Relaxed structures from a DFT study of an adatom of Cu on free-standing monolayer 2H-MoTe2

They can include metastable forms and reference structures, such as a clean host or a free molecule. Learned potentials proposed many of the starting structures, and made any amorphous part.

A slab (CuMo36Te72, charge +2, net moment 1 μB), relaxed in r2SCAN+rVV10:
109
Lattice="21.2375 0 0 -10.6187 18.3922 0 0 0 20" pbc="T T F"
Te 7.071 2.043 7.634
Te 10.622 2.046 7.616
Te 14.172 2.044 7.635
Te 5.31 5.097 7.639
Te 8.853 5.105 7.613
Te 12.391 5.106 7.611
Te 15.933 5.099 7.639
Te -3.54 8.167 7.615
Te 0.003 8.156 7.632
Te 3.546 8.165 7.617
Te 7.084 8.171 7.612
Te 10.622 8.175 7.609
Te 14.16 8.172 7.613
Te -5.311 11.241 7.614
Te -1.768 11.236 7.612
Te 1.776 11.236 7.611
Te 5.318 11.24 7.613
Te 8.861 11.245 7.637
Te 12.384 11.245 7.638
Te -3.553 14.312 7.631
Te 0.003 14.309 7.612
Te 3.559 14.311 7.63
Te -1.769 17.373 7.618
Te 1.776 17.372 7.617
Te 3.537 2.036 7.683
Te 17.706 2.036 7.68
Te -1.768 5.087 7.66
Te 1.772 5.086 7.659
Te -7.092 14.313 7.665
Te 7.099 14.31 7.664
Te 10.622 14.315 7.673
Te -5.322 17.383 7.663
Te 5.326 17.382 7.662
Te 0.001 2.015 7.768
Te -8.872 17.38 7.771
Te 8.874 17.382 7.769
Mo 7.098 0.001 9.434
Mo 10.623 0.002 9.412
Mo 14.145 0.001 9.434
Mo 8.851 3.065 9.417
Mo 12.393 3.067 9.416
Mo -3.54 6.14 9.433
Mo 0.004 6.121 9.449
Mo 3.544 6.136 9.434
Mo 7.09 6.131 9.416
Mo 10.623 6.133 9.408
Mo 14.151 6.132 9.416
Mo -5.308 9.198 9.411
Mo -1.775 9.194 9.413
Mo 1.781 9.193 9.413
Mo 5.315 9.198 9.411
Mo 8.853 9.187 9.415
Mo 12.39 9.186 9.415
Mo -7.069 12.245 9.433
Mo 7.076 12.243 9.433
Mo -3.538 12.254 9.414
Mo 0.004 12.263 9.406
Mo 3.545 12.254 9.413
Mo -1.767 15.327 9.415
Mo 1.773 15.327 9.414
Mo 3.571 0.019 9.505
Mo 17.668 0.021 9.504
Mo 1.81 3.081 9.502
Mo 5.319 3.064 9.456
Mo 15.928 3.066 9.456
Mo 19.43 3.079 9.503
Mo 10.623 12.268 9.454
Mo -5.309 15.333 9.451
Mo 5.316 15.332 9.451
Mo 8.861 15.282 9.502
Mo 12.382 15.281 9.504
Mo 0 0 9.597
Te 7.106 2.046 11.235
Te 10.623 2.045 11.211
Te 14.138 2.046 11.233
Te 5.329 5.127 11.229
Te 8.86 5.111 11.211
Te 12.384 5.111 11.212
Te 15.914 5.129 11.228
Te -3.544 8.19 11.219
Te 0.003 8.191 11.217
Te 3.55 8.188 11.218
Te 7.082 8.172 11.211
Te 10.622 8.167 11.213
Te 14.162 8.173 11.212
Te -5.293 11.225 11.221
Te -1.761 11.24 11.207
Te 1.769 11.239 11.207
Te 5.3 11.225 11.221
Te 8.846 11.214 11.227
Te 12.399 11.214 11.228
Te -3.522 14.293 11.221
Te 0.003 14.301 11.208
Te 3.528 14.293 11.22
Te -1.747 17.365 11.219
Te 1.754 17.364 11.22
Te 3.583 2.063 11.294
Te 17.66 2.064 11.296
Te 0.002 2.208 11.325
Te -1.792 5.161 11.261
Te 1.796 5.16 11.263
Te -7.041 14.254 11.258
Te 7.048 14.253 11.257
Te 10.621 14.259 11.301
Te -8.705 17.283 11.329
Te 8.708 17.284 11.326
Te -5.246 17.367 11.261
Te 5.251 17.365 11.261
Cu -0.001 0 12.391

A slab (CuMo36Te72, charge +1), relaxed in r2SCAN+rVV10:
109
Lattice="21.2375 0 0 -10.6187 18.3922 0 0 0 20" pbc="T T F"
Te 7.075 2.048 7.65
Te 10.62 2.048 7.631
Te 14.166 2.048 7.649
Te 8.85 5.11 7.63
Te 12.387 5.111 7.628
Te 15.926 5.103 7.648
Te -3.542 8.172 7.629
Te 0.002 8.158 7.643
Te 3.543 8.17 7.632
Te 7.083 8.174 7.631
Te 10.618 8.175 7.628
Te 14.154 8.174 7.631
Te -5.311 11.24 7.629
Te -1.77 11.237 7.628
Te 1.773 11.237 7.627
Te 5.313 11.241 7.629
Te 8.856 11.245 7.648
Te 12.383 11.245 7.648
Te -3.55 14.313 7.643
Te 0.001 14.308 7.627
Te 3.553 14.313 7.642
Te -1.769 17.375 7.631
Te 1.773 17.374 7.629
Te 3.537 2.041 7.685
Te 17.703 2.043 7.682
Te -1.774 5.096 7.668
Te 1.774 5.094 7.67
Te 5.311 5.101 7.651
Te -7.089 14.31 7.668
Te 7.096 14.311 7.668
Te 10.622 14.311 7.681
Te -5.318 17.382 7.67
Te 5.322 17.382 7.668
Te 0.001 2.02 7.767
Te -8.867 17.382 7.769
Te 8.872 17.384 7.766
Mo 7.096 0.003 9.443
Mo 10.622 0.002 9.425
Mo 14.146 0.001 9.441
Mo 8.854 3.071 9.431
Mo 12.386 3.072 9.43
Mo 3.549 6.141 9.444
Mo 7.086 6.132 9.431
Mo 10.619 6.133 9.425
Mo 14.151 6.132 9.429
Mo 17.687 6.144 9.441
Mo -5.31 9.197 9.424
Mo -1.773 9.194 9.427
Mo 1.775 9.195 9.427
Mo 5.312 9.197 9.425
Mo 8.852 9.192 9.429
Mo 12.383 9.193 9.429
Mo -7.07 12.248 9.441
Mo -3.541 12.258 9.426
Mo 0.002 12.262 9.42
Mo 3.543 12.259 9.426
Mo 7.073 12.25 9.441
Mo -1.766 15.332 9.427
Mo 1.769 15.332 9.426
Mo 3.573 0.024 9.503
Mo 17.667 0.026 9.501
Mo 1.807 3.081 9.503
Mo 5.313 3.066 9.464
Mo 15.928 3.069 9.461
Mo 19.431 3.082 9.501
Mo 0 6.124 9.457
Mo 10.62 12.262 9.461
Mo -5.312 15.331 9.457
Mo 5.316 15.331 9.455
Mo 8.858 15.288 9.501
Mo 12.388 15.286 9.502
Mo 0 0.001 9.59
Te 7.104 2.049 11.24
Te 10.621 2.046 11.223
Te 14.138 2.049 11.236
Te 5.326 5.126 11.239
Te 8.856 5.114 11.225
Te 12.382 5.114 11.225
Te 15.911 5.128 11.238
Te -3.546 8.191 11.229
Te 0.001 8.189 11.229
Te 3.547 8.19 11.229
Te 7.081 8.176 11.223
Te 10.618 8.17 11.226
Te 14.156 8.176 11.221
Te -5.297 11.227 11.229
Te -1.765 11.24 11.218
Te 1.768 11.241 11.219
Te 5.299 11.229 11.229
Te 8.842 11.221 11.236
Te 12.396 11.22 11.237
Te -3.524 14.298 11.228
Te 0.002 14.302 11.219
Te 3.528 14.299 11.227
Te -1.75 17.368 11.229
Te 1.755 17.367 11.229
Te 3.577 2.064 11.296
Te 17.662 2.067 11.295
Te 0 2.211 11.32
Te -1.797 5.162 11.261
Te 1.795 5.161 11.264
Te -7.043 14.257 11.262
Te 7.049 14.258 11.26
Te 10.621 14.263 11.295
Te -8.701 17.286 11.322
Te 8.706 17.287 11.321
Te -5.249 17.368 11.263
Te 5.254 17.367 11.261
Cu 0.002 0.001 12.373

A slab (CuMo36Te72, charge +1), relaxed in r2SCAN+rVV10:
109
Lattice="21.2375 0 0 -10.6187 18.3922 0 0 0 20" pbc="T T F"
Te 0 2.04 7.484
Te 3.549 2.046 7.482
Te 7.083 2.045 7.474
Te 10.619 2.045 7.469
Te 14.156 2.045 7.474
Te 17.689 2.046 7.481
Te -1.772 5.103 7.48
Te 1.772 5.103 7.48
Te 5.313 5.11 7.471
Te 8.851 5.108 7.469
Te 12.388 5.108 7.469
Te 15.926 5.11 7.471
Te -3.54 8.173 7.474
Te 0 8.171 7.474
Te 3.541 8.173 7.474
Te 7.08 8.171 7.471
Te 10.619 8.171 7.474
Te 14.159 8.171 7.471
Te -5.315 11.24 7.479
Te -1.772 11.241 7.474
Te 1.772 11.241 7.474
Te 5.316 11.24 7.478
Te 8.852 11.23 7.482
Te 12.386 11.23 7.482
Te -7.082 14.307 7.484
Te -3.543 14.31 7.48
Te 0 14.307 7.474
Te 3.544 14.31 7.479
Te 7.083 14.307 7.483
Te 10.619 14.29 7.507
Te -8.836 17.378 7.508
Te -5.302 17.378 7.482
Te -1.767 17.372 7.471
Te 1.767 17.372 7.471
Te 5.303 17.378 7.481
Te 8.837 17.377 7.508
Mo 0 0.014 9.289
Mo 3.571 0.018 9.29
Mo 7.09 0.002 9.274
Mo 10.62 0.003 9.267
Mo 14.149 0.002 9.273
Mo 17.666 0.018 9.289
Mo 1.772 3.057 9.28
Mo 5.317 3.073 9.274
Mo 8.852 3.067 9.267
Mo 12.386 3.067 9.267
Mo 15.922 3.073 9.273
Mo 19.466 3.056 9.279
Mo 0.001 6.127 9.271
Mo 3.545 6.129 9.27
Mo 7.082 6.129 9.267
Mo 10.619 6.128 9.267
Mo 14.156 6.129 9.267
Mo 17.693 6.129 9.27
Mo -1.77 9.195 9.268
Mo 1.771 9.195 9.268
Mo 5.314 9.193 9.27
Mo 8.847 9.186 9.273
Mo 12.392 9.186 9.273
Mo 15.925 9.193 9.27
Mo 10.619 12.226 9.29
Mo -3.542 12.263 9.271
Mo 0.001 12.263 9.268
Mo 3.543 12.262 9.27
Mo 7.087 12.264 9.279
Mo 14.15 12.263 9.279
Mo -8.836 15.319 9.289
Mo -5.315 15.333 9.279
Mo -1.769 15.332 9.27
Mo 1.769 15.332 9.27
Mo 5.317 15.334 9.279
Mo 8.838 15.319 9.289
Te 7.09 2.049 11.067
Te 10.619 2.046 11.064
Te 14.149 2.049 11.066
Te 0 2.056 11.083
Te 3.558 2.068 11.078
Te 17.68 2.068 11.078
Te -1.772 5.112 11.066
Te 1.773 5.112 11.067
Te 5.316 5.117 11.068
Te 8.851 5.108 11.063
Te 12.387 5.108 11.064
Te 15.922 5.116 11.068
Te -3.539 8.174 11.065
Te 0.001 8.174 11.064
Te 3.54 8.175 11.064
Te 7.076 8.165 11.068
Te 10.619 8.163 11.067
Te 14.162 8.165 11.068
Te -5.308 11.235 11.067
Te -1.769 11.24 11.064
Te 1.77 11.239 11.064
Te 5.308 11.235 11.066
Te 8.837 11.211 11.077
Te 12.401 11.211 11.077
Te -7.068 14.299 11.083
Te -3.535 14.306 11.067
Te 0 14.305 11.065
Te 3.536 14.306 11.065
Te 7.069 14.299 11.082
Te 10.62 14.28 11.072
Te -8.828 17.382 11.071
Te -5.278 17.374 11.078
Te -1.76 17.372 11.068
Te 1.761 17.372 11.068
Te 5.279 17.374 11.078
Te 8.827 17.383 11.071
Cu 10.617 16.348 12.531

A slab (CuMo36Te72, net moment 1 μB), relaxed in r2SCAN+rVV10:
109
Lattice="21.2375 0 0 -10.6187 18.3922 0 0 0 20" pbc="T T F"
Te 3.543 2.046 7.621
Te 7.077 2.046 7.607
Te 10.62 2.045 7.593
Te 14.163 2.046 7.607
Te 17.698 2.046 7.62
Te -1.77 5.102 7.619
Te 1.774 5.104 7.619
Te 5.31 5.107 7.607
Te 8.851 5.11 7.592
Te 12.39 5.11 7.591
Te 15.931 5.106 7.607
Te -3.537 8.177 7.594
Te 0.002 8.169 7.605
Te 3.541 8.178 7.593
Te 7.082 8.175 7.593
Te 10.621 8.174 7.591
Te 14.16 8.175 7.594
Te -5.306 11.24 7.594
Te -1.768 11.242 7.596
Te 1.772 11.242 7.595
Te 5.31 11.24 7.593
Te 8.854 11.242 7.607
Te 12.388 11.242 7.607
Te -7.086 14.308 7.62
Te -3.545 14.31 7.605
Te 0.002 14.307 7.595
Te 3.548 14.31 7.605
Te 7.089 14.307 7.619
Te 10.621 14.303 7.62
Te -5.314 17.377 7.62
Te -1.768 17.37 7.594
Te 1.77 17.37 7.593
Te 5.316 17.377 7.619
Te 0.002 2.027 7.695
Te -8.863 17.38 7.696
Te 8.865 17.379 7.695
Mo 3.583 0.038 9.437
Mo 10.62 0.001 9.388
Mo 17.657 0.037 9.436
Mo 1.824 3.087 9.436
Mo 5.311 3.067 9.411
Mo 8.855 3.07 9.39
Mo 12.385 3.07 9.39
Mo 15.929 3.067 9.411
Mo 19.417 3.085 9.436
Mo -3.542 6.147 9.398
Mo 0.002 6.132 9.411
Mo 3.545 6.147 9.398
Mo 7.086 6.134 9.39
Mo 10.621 6.131 9.386
Mo 14.155 6.133 9.39
Mo -5.306 9.197 9.388
Mo -1.77 9.2 9.392
Mo 1.773 9.2 9.391
Mo 5.311 9.197 9.388
Mo 8.852 9.19 9.39
Mo 12.39 9.19 9.39
Mo -7.067 12.251 9.399
Mo -3.538 12.26 9.392
Mo 0.002 12.263 9.389
Mo 3.541 12.26 9.391
Mo 7.071 12.251 9.398
Mo 10.621 12.261 9.411
Mo -5.309 15.328 9.411
Mo -1.766 15.329 9.392
Mo 1.769 15.329 9.392
Mo 5.312 15.328 9.411
Mo 8.861 15.272 9.436
Mo 12.379 15.273 9.437
Mo -3.524 18.39 9.398
Mo 3.526 18.39 9.398
Mo 0.001 0.001 9.505
Te 7.097 2.047 11.19
Te 10.62 2.045 11.183
Te 14.143 2.047 11.19
Te 3.575 2.065 11.241
Te 17.665 2.064 11.241
Te -1.787 5.148 11.208
Te 1.791 5.149 11.209
Te 5.321 5.124 11.19
Te 8.855 5.112 11.184
Te 12.386 5.112 11.184
Te 15.92 5.123 11.19
Te -3.541 8.188 11.19
Te 0.002 8.188 11.191
Te 3.545 8.188 11.189
Te 7.081 8.175 11.183
Te 10.621 8.17 11.184
Te 14.161 8.175 11.183
Te -5.299 11.231 11.19
Te -1.766 11.243 11.186
Te 1.77 11.243 11.186
Te 5.303 11.231 11.19
Te 8.844 11.224 11.19
Te 12.397 11.224 11.191
Te -7.055 14.27 11.209
Te -3.528 14.3 11.191
Te 0.002 14.304 11.186
Te 3.531 14.3 11.19
Te 7.058 14.269 11.209
Te 10.62 14.266 11.242
Te -5.266 17.37 11.209
Te -1.756 17.369 11.19
Te 1.759 17.369 11.19
Te 5.268 17.369 11.209
Te 0.003 2.18 11.256
Te -8.732 17.304 11.257
Te 8.734 17.303 11.256
Cu -0.001 0.003 12.409

A slab (CuMo36Te72, net moment 1 μB), relaxed in r2SCAN+rVV10:
109
Lattice="21.2375 0 0 -10.6187 18.3922 0 0 0 20" pbc="T T F"
Te 3.538 2.047 7.428
Te 7.077 2.042 7.419
Te 10.619 2.043 7.412
Te 14.162 2.044 7.418
Te 17.7 2.049 7.424
Te -1.766 5.103 7.437
Te 1.767 5.101 7.436
Te 5.307 5.111 7.419
Te 8.848 5.11 7.413
Te 12.391 5.111 7.412
Te 15.932 5.114 7.419
Te -3.536 8.176 7.428
Te 0.001 8.172 7.432
Te 3.538 8.174 7.429
Te 7.075 8.175 7.418
Te 10.619 8.177 7.417
Te 14.164 8.176 7.42
Te -5.31 11.245 7.435
Te -1.769 11.24 7.432
Te 1.771 11.24 7.43
Te 5.312 11.245 7.433
Te 8.845 11.239 7.424
Te 12.394 11.238 7.425
Te -3.544 14.306 7.435
Te 0.001 14.303 7.428
Te 3.546 14.306 7.433
Te 7.091 14.312 7.449
Te -5.305 17.367 7.426
Te -1.767 17.367 7.419
Te 1.769 17.368 7.417
Te 5.306 17.369 7.423
Te 0.001 2.028 7.452
Te -7.089 14.311 7.452
Te 10.621 14.308 7.466
Te -8.85 17.368 7.469
Te 8.853 17.368 7.469
Mo 3.569 0.014 9.22
Mo 7.087 -0.001 9.216
Mo 10.621 0.002 9.211
Mo 14.152 -0.001 9.214
Mo 17.669 0.018 9.217
Mo 1.771 3.062 9.237
Mo 5.312 3.072 9.216
Mo 8.851 3.066 9.207
Mo 12.387 3.068 9.206
Mo 15.928 3.073 9.215
Mo 19.466 3.06 9.235
Mo -3.541 6.132 9.222
Mo 0.002 6.131 9.229
Mo 3.542 6.129 9.222
Mo 7.08 6.131 9.211
Mo 10.62 6.13 9.207
Mo 14.158 6.131 9.211
Mo -5.308 9.195 9.222
Mo -1.768 9.196 9.226
Mo 1.77 9.197 9.225
Mo 5.311 9.195 9.22
Mo 8.844 9.19 9.214
Mo 12.393 9.191 9.215
Mo 10.62 12.229 9.218
Mo -3.537 12.262 9.228
Mo 0.002 12.262 9.225
Mo 3.539 12.261 9.226
Mo 7.082 12.261 9.232
Mo 14.156 12.26 9.234
Mo -5.309 15.33 9.236
Mo -1.767 15.329 9.221
Mo 1.769 15.331 9.22
Mo 5.312 15.332 9.232
Mo 0.002 0.002 9.268
Mo -8.845 15.323 9.267
Mo 8.847 15.322 9.265
Te 7.087 2.048 11.005
Te 10.62 2.048 11.003
Te 14.153 2.048 11.003
Te 0 2.057 11.044
Te 3.557 2.056 11.023
Te 17.682 2.056 11.023
Te -1.773 5.112 11.021
Te 1.775 5.112 11.023
Te 5.317 5.112 11.012
Te 8.852 5.108 11.002
Te 12.386 5.108 11.003
Te 15.923 5.113 11.012
Te -3.54 8.174 11.018
Te 0.001 8.176 11.022
Te 3.542 8.173 11.015
Te 7.08 8.168 11.011
Te 10.619 8.167 11.004
Te 14.159 8.168 11.011
Te -5.306 11.234 11.022
Te -1.766 11.239 11.021
Te 1.77 11.239 11.021
Te 5.308 11.235 11.02
Te 8.845 11.219 11.02
Te 12.392 11.218 11.022
Te -7.064 14.296 11.042
Te -3.531 14.307 11.022
Te 0.002 14.308 11.016
Te 3.535 14.307 11.018
Te 7.065 14.297 11.039
Te -5.288 17.378 11.024
Te -1.762 17.375 11.011
Te 1.766 17.375 11.011
Te 5.29 17.379 11.021
Te 10.619 14.279 11.064
Te -8.826 17.381 11.068
Te 8.827 17.38 11.062
Cu 10.611 16.347 12.588

A slab (CuMo36Te72, charge +1), relaxed in HSE06:
109
Lattice="21.0747 0 0 -10.5374 18.2512 0 0 0 20" pbc="T T F"
Te 3.513 2.028 7.605
Te 7.023 2.031 7.58
Te 10.538 2.03 7.566
Te 14.053 2.031 7.58
Te 17.563 2.028 7.605
Te -1.759 5.059 7.597
Te 1.762 5.059 7.596
Te 5.272 5.066 7.58
Te 8.784 5.07 7.564
Te 12.294 5.07 7.564
Te 15.806 5.065 7.581
Te -3.513 8.11 7.567
Te 0.001 8.1 7.579
Te 3.515 8.111 7.566
Te 7.029 8.11 7.566
Te 10.539 8.11 7.564
Te 14.049 8.11 7.566
Te -5.27 11.153 7.566
Te -1.757 11.153 7.567
Te 1.759 11.153 7.567
Te 5.272 11.152 7.566
Te 8.787 11.154 7.581
Te 12.29 11.154 7.581
Te -7.036 14.197 7.597
Te -3.523 14.201 7.579
Te 0.001 14.197 7.567
Te 3.524 14.201 7.579
Te 7.038 14.197 7.597
Te 10.538 14.195 7.605
Te -5.276 17.247 7.597
Te -1.756 17.239 7.566
Te 1.757 17.239 7.566
Te 5.276 17.246 7.596
Te 0.001 2.007 7.683
Te -8.799 17.248 7.683
Te 8.8 17.248 7.682
Mo 3.543 0.025 9.416
Mo 7.039 0.001 9.367
Mo 10.538 0.001 9.354
Mo 14.037 0.001 9.367
Mo 17.532 0.024 9.416
Mo 5.273 3.043 9.382
Mo 8.786 3.046 9.357
Mo 12.291 3.046 9.358
Mo 15.804 3.043 9.383
Mo 1.794 3.057 9.416
Mo 19.283 3.056 9.416
Mo -3.519 6.095 9.368
Mo 0.002 6.076 9.38
Mo 3.521 6.095 9.367
Mo 7.032 6.084 9.357
Mo 10.539 6.083 9.354
Mo 14.045 6.084 9.358
Mo -5.268 9.125 9.355
Mo -1.759 9.125 9.357
Mo 1.761 9.125 9.357
Mo 5.271 9.125 9.354
Mo 8.785 9.119 9.357
Mo 12.292 9.119 9.358
Mo -7.018 12.155 9.368
Mo -3.514 12.164 9.357
Mo 0.001 12.167 9.353
Mo 3.517 12.164 9.357
Mo 7.02 12.155 9.367
Mo 10.539 12.164 9.383
Mo -5.275 15.213 9.38
Mo -1.754 15.213 9.357
Mo 1.756 15.213 9.357
Mo 5.277 15.213 9.38
Mo 8.788 15.171 9.416
Mo 12.289 15.171 9.416
Mo 0 -0.001 9.498
Te 10.538 2.029 11.144
Te 8.788 5.073 11.146
Te 12.289 5.073 11.146
Te 0.001 8.123 11.149
Te 7.028 8.11 11.144
Te 10.539 8.105 11.146
Te 14.05 8.111 11.145
Te -1.753 11.155 11.143
Te 1.756 11.155 11.143
Te -3.502 14.19 11.149
Te 0.001 14.193 11.143
Te 3.504 14.19 11.149
Te 3.55 2.049 11.202
Te 7.047 2.032 11.155
Te 14.03 2.032 11.155
Te 17.527 2.048 11.202
Te 0.001 2.17 11.213
Te -1.778 5.114 11.176
Te 1.781 5.115 11.176
Te 5.284 5.085 11.155
Te 15.793 5.085 11.155
Te -3.517 8.125 11.151
Te 3.519 8.125 11.15
Te -5.259 11.142 11.151
Te 5.261 11.141 11.151
Te 8.776 11.133 11.155
Te 12.301 11.133 11.155
Te -6.997 14.153 11.176
Te 6.999 14.152 11.175
Te 10.538 14.154 11.203
Te -8.657 17.167 11.214
Te -5.218 17.236 11.175
Te -1.741 17.235 11.15
Te 1.742 17.235 11.15
Te 5.219 17.235 11.176
Te 8.658 17.166 11.214
Cu 0 0 12.436

A slab (CuMo36Te72, net moment 1 μB), relaxed in HSE06:
109
Lattice="21.0747 0 0 -10.5374 18.2512 0 0 0 20" pbc="T T F"
Te 7.023 2.029 7.546
Te 10.537 2.028 7.532
Te 14.051 2.028 7.546
Te 5.268 5.069 7.546
Te 8.781 5.07 7.53
Te 12.293 5.07 7.53
Te 15.806 5.069 7.546
Te -3.513 8.114 7.532
Te 0 8.103 7.546
Te 3.511 8.114 7.532
Te 7.024 8.112 7.532
Te 10.537 8.112 7.53
Te 14.049 8.112 7.532
Te -5.267 11.153 7.532
Te -1.757 11.154 7.534
Te 1.756 11.154 7.534
Te 5.266 11.153 7.532
Te 8.782 11.156 7.546
Te 12.292 11.155 7.546
Te -3.521 14.2 7.546
Te 0 14.196 7.534
Te 3.521 14.2 7.547
Te -1.755 17.236 7.532
Te 1.755 17.236 7.532
Te 0 2.016 7.629
Te 3.517 2.032 7.558
Te 17.557 2.031 7.558
Te -1.761 5.065 7.555
Te 1.76 5.065 7.555
Te -7.032 14.195 7.555
Te 7.032 14.196 7.555
Te 10.537 14.19 7.558
Te -8.792 17.245 7.63
Te -5.272 17.244 7.555
Te 5.272 17.244 7.555
Te 8.793 17.244 7.63
Mo 10.537 -0.002 9.32
Mo 5.272 3.045 9.342
Mo 8.786 3.046 9.321
Mo 12.288 3.046 9.321
Mo 15.803 3.044 9.341
Mo -3.516 6.101 9.33
Mo 0 6.078 9.342
Mo 3.515 6.101 9.33
Mo 7.03 6.087 9.321
Mo 10.537 6.084 9.317
Mo 14.044 6.086 9.321
Mo -5.268 9.127 9.32
Mo -1.76 9.128 9.323
Mo 1.759 9.129 9.323
Mo 5.267 9.127 9.32
Mo 8.781 9.12 9.321
Mo 12.292 9.12 9.321
Mo -7.012 12.157 9.33
Mo -3.512 12.163 9.323
Mo 0 12.168 9.32
Mo 3.512 12.163 9.323
Mo 7.011 12.158 9.33
Mo 10.537 12.164 9.342
Mo -5.274 15.213 9.342
Mo -1.752 15.211 9.323
Mo 1.752 15.211 9.323
Mo 5.274 15.213 9.342
Mo -3.497 18.245 9.33
Mo 3.497 18.245 9.33
Mo 0.001 0.002 9.431
Mo 3.564 0.038 9.366
Mo 17.512 0.038 9.366
Mo 1.813 3.068 9.367
Mo 19.261 3.068 9.366
Mo 8.788 15.147 9.366
Mo 12.287 15.147 9.366
Te 7.043 2.03 11.114
Te 10.537 2.028 11.107
Te 14.032 2.03 11.113
Te -1.777 5.107 11.135
Te 1.776 5.107 11.136
Te 5.279 5.085 11.114
Te 8.785 5.072 11.107
Te 12.289 5.072 11.107
Te 15.795 5.085 11.113
Te -3.517 8.125 11.115
Te -0.001 8.121 11.112
Te 3.515 8.125 11.115
Te 7.024 8.112 11.107
Te 10.537 8.107 11.107
Te 14.049 8.112 11.107
Te -5.26 11.144 11.115
Te 5.259 11.144 11.115
Te 8.773 11.138 11.114
Te 12.301 11.138 11.114
Te -1.754 11.155 11.11
Te 1.753 11.155 11.11
Te -7.003 14.16 11.135
Te -3.505 14.191 11.112
Te 0 14.193 11.11
Te 3.504 14.191 11.112
Te 7.003 14.161 11.136
Te -5.227 17.237 11.136
Te -1.743 17.234 11.115
Te 1.743 17.234 11.115
Te 5.228 17.237 11.136
Te 3.549 2.05 11.162
Te 17.525 2.05 11.162
Te -0.001 2.148 11.165
Te 10.537 14.153 11.162
Te -8.678 17.178 11.164
Te 8.679 17.179 11.164
Cu 0.001 0.001 12.47

A slab (CuMo36Te72, net moment 1 μB), relaxed in HSE06:
109
Lattice="21.0747 0 0 -10.5374 18.2512 0 0 0 20" pbc="T T F"
Te 3.512 2.03 7.343
Te 7.023 2.026 7.338
Te 10.538 2.026 7.334
Te 14.052 2.026 7.34
Te 17.563 2.029 7.345
Te -1.754 5.064 7.349
Te 1.754 5.065 7.349
Te 5.267 5.072 7.338
Te 8.78 5.07 7.334
Te 12.295 5.07 7.334
Te 15.808 5.071 7.338
Te -3.511 8.112 7.343
Te 0 8.11 7.346
Te 3.511 8.113 7.344
Te 7.022 8.112 7.339
Te 10.537 8.114 7.34
Te 14.052 8.112 7.338
Te -5.272 11.157 7.349
Te -1.757 11.154 7.346
Te 1.758 11.154 7.347
Te 8.778 11.153 7.346
Te 12.296 11.152 7.344
Te -3.518 14.195 7.349
Te 0.001 14.193 7.345
Te -5.267 17.235 7.344
Te -1.755 17.234 7.338
Te 1.756 17.234 7.339
Te 5.267 17.234 7.346
Te 0 2.016 7.365
Te 5.272 11.158 7.352
Te -7.035 14.201 7.365
Te 3.518 14.195 7.351
Te 7.035 14.201 7.367
Te 10.537 14.199 7.379
Te -8.785 17.234 7.378
Te 8.784 17.234 7.378
Mo 3.535 0.013 9.13
Mo 10.537 0 9.124
Mo 17.54 0.012 9.132
Mo 1.758 3.04 9.142
Mo 5.27 3.047 9.126
Mo 8.783 3.042 9.121
Mo 12.292 3.042 9.122
Mo 15.805 3.047 9.128
Mo 19.316 3.04 9.142
Mo -3.514 6.084 9.13
Mo 0 6.084 9.135
Mo 3.514 6.084 9.13
Mo 7.025 6.083 9.124
Mo 10.537 6.081 9.121
Mo 14.05 6.083 9.124
Mo -5.269 9.124 9.13
Mo -1.756 9.125 9.132
Mo 1.756 9.126 9.133
Mo 5.269 9.124 9.131
Mo 8.777 9.121 9.128
Mo 12.298 9.121 9.128
Mo 10.538 12.141 9.132
Mo -3.511 12.166 9.135
Mo 0 12.166 9.133
Mo 3.512 12.166 9.137
Mo 7.028 12.166 9.144
Mo 14.047 12.166 9.142
Mo -5.27 15.211 9.142
Mo -1.755 15.21 9.13
Mo 1.756 15.21 9.132
Mo 5.269 15.211 9.144
Mo -3.506 18.249 9.127
Mo 3.507 18.249 9.129
Mo 0 0 9.171
Mo -8.78 15.208 9.171
Mo 8.78 15.209 9.173
Te 0 2.043 10.939
Te 3.526 2.038 10.924
Te 7.03 2.03 10.909
Te 10.537 2.03 10.909
Te 14.045 2.031 10.911
Te 17.549 2.039 10.926
Te -1.759 5.074 10.922
Te 1.759 5.074 10.922
Te 5.273 5.072 10.915
Te 8.783 5.068 10.909
Te 12.292 5.068 10.909
Te 15.802 5.072 10.915
Te -3.513 8.111 10.917
Te 0 8.113 10.921
Te 3.513 8.11 10.918
Te 7.024 8.105 10.916
Te 10.538 8.105 10.911
Te 14.051 8.106 10.915
Te -5.266 11.148 10.922
Te 5.266 11.147 10.924
Te 8.779 11.136 10.927
Te 12.297 11.136 10.926
Te -1.755 11.152 10.921
Te 1.754 11.152 10.922
Te -7.011 14.187 10.939
Te -3.507 14.195 10.922
Te 0 14.195 10.918
Te 3.507 14.195 10.924
Te 7.012 14.187 10.941
Te -5.253 17.243 10.924
Te -1.752 17.239 10.915
Te 1.751 17.239 10.916
Te 5.253 17.243 10.927
Te 10.538 14.186 10.961
Te -8.773 17.242 10.96
Te 8.774 17.242 10.962
Cu 10.54 16.224 12.666
